Relaxed structures: In0.125Ga0.875Sb/In0.25Ga0.75As0.3125Sb0.6875 on InAs(001)

Each layer is strained to the substrate's lattice, and an alloy is one quasirandom cell.

A superlattice of the two layers (As6Ga37In11Sb42), relaxed in r2SCAN:
96
Lattice="8.6069 0 0 0 8.6069 0 0 0 36.8785" pbc="T T T"
Ga 0.025 4.321 0.797
In 0.04 8.596 0.822
Ga 4.235 0.003 0.869
Ga 4.276 4.302 0.886
Sb 6.476 4.382 2.314
Sb 2.13 4.299 2.422
Sb 6.366 8.518 2.377
Sb 2.214 0.009 2.53
Ga 2.158 2.181 4.005
In 6.455 2.163 3.962
Ga 2.157 6.43 3.988
Ga 6.44 6.434 3.958
Sb 4.307 6.435 5.513
Sb 8.596 6.453 5.498
Sb 0.077 2.152 5.592
Sb 4.231 2.163 5.594
Ga 0.006 4.324 7.068
Ga 4.294 4.318 7.066
Ga 0.008 8.585 7.066
Ga 4.292 8.585 7.061
Sb 2.163 4.319 8.581
Sb 6.44 4.306 8.569
Sb 2.15 8.592 8.597
Sb 6.454 8.605 8.584
Ga 2.165 2.163 10.098
Ga 6.439 2.165 10.103
Ga 2.167 6.446 10.101
Ga 6.436 6.443 10.104
Sb 0.001 2.235 11.597
Sb 0.011 6.376 11.575
Sb 4.288 6.467 11.64
Sb 4.301 2.143 11.656
Ga 4.283 4.316 13.15
Ga 0.026 4.32 13.193
In 0.012 8.596 13.212
Ga 4.29 8.596 13.195
Sb 6.434 4.386 14.644
Sb 2.181 4.306 14.743
Sb 2.247 0.004 14.841
Sb 6.357 8.52 14.787
Ga 2.204 2.178 16.319
In 6.422 2.199 16.33
Ga 2.194 6.435 16.317
Ga 6.408 6.403 16.321
Sb 0.002 6.391 17.776
Sb 0.104 2.23 17.862
Sb 4.296 6.438 17.917
Sb 4.218 2.161 17.997
Ga 0.055 4.334 19.401
Ga 4.263 4.318 19.475
Ga 4.321 8.589 19.485
In 8.559 8.592 19.471
As 6.352 0.004 20.88
Sb 6.484 4.302 20.871
Sb 2.139 4.316 21.03
Sb 2.222 8.603 21.089
In 6.449 2.049 22.513
In 6.462 6.559 22.498
Ga 2.169 2.169 22.586
Ga 2.151 6.446 22.561
Sb 4.214 6.481 24.121
Sb 0.087 2.113 24.179
Sb 4.231 2.128 24.195
Sb 0.1 6.493 24.159
Ga 0.048 4.313 25.641
Ga 4.282 4.343 25.601
Ga 4.175 8.564 25.715
Ga 0.165 8.595 25.751
Sb 6.44 4.401 27.069
Sb 6.458 8.505 27.079
Sb 2.196 4.307 27.182
As 2.187 8.584 27.207
Ga 2.26 2.044 28.587
Ga 2.177 6.54 28.644
In 6.339 2.152 28.656
Ga 6.438 6.451 28.703
As 0.023 6.419 29.972
As 4.282 6.492 30.039
As 4.179 2.105 30.13
Sb 0.112 2.204 30.07
Ga 4.229 4.324 31.336
Ga 0.082 4.437 31.434
Ga 4.303 8.578 31.486
In 8.551 8.495 31.59
Sb 6.424 4.325 32.766
As 6.303 8.586 32.928
Sb 2.197 4.346 33.016
Sb 2.248 8.584 33.154
In 6.402 2.111 34.451
In 6.367 6.494 34.497
Ga 2.191 2.198 34.578
Ga 2.225 6.421 34.616
Sb 0.051 2.23 36.082
Sb 0.065 6.382 36.06
Sb 4.24 2.164 36.224
Sb 4.224 6.446 36.264
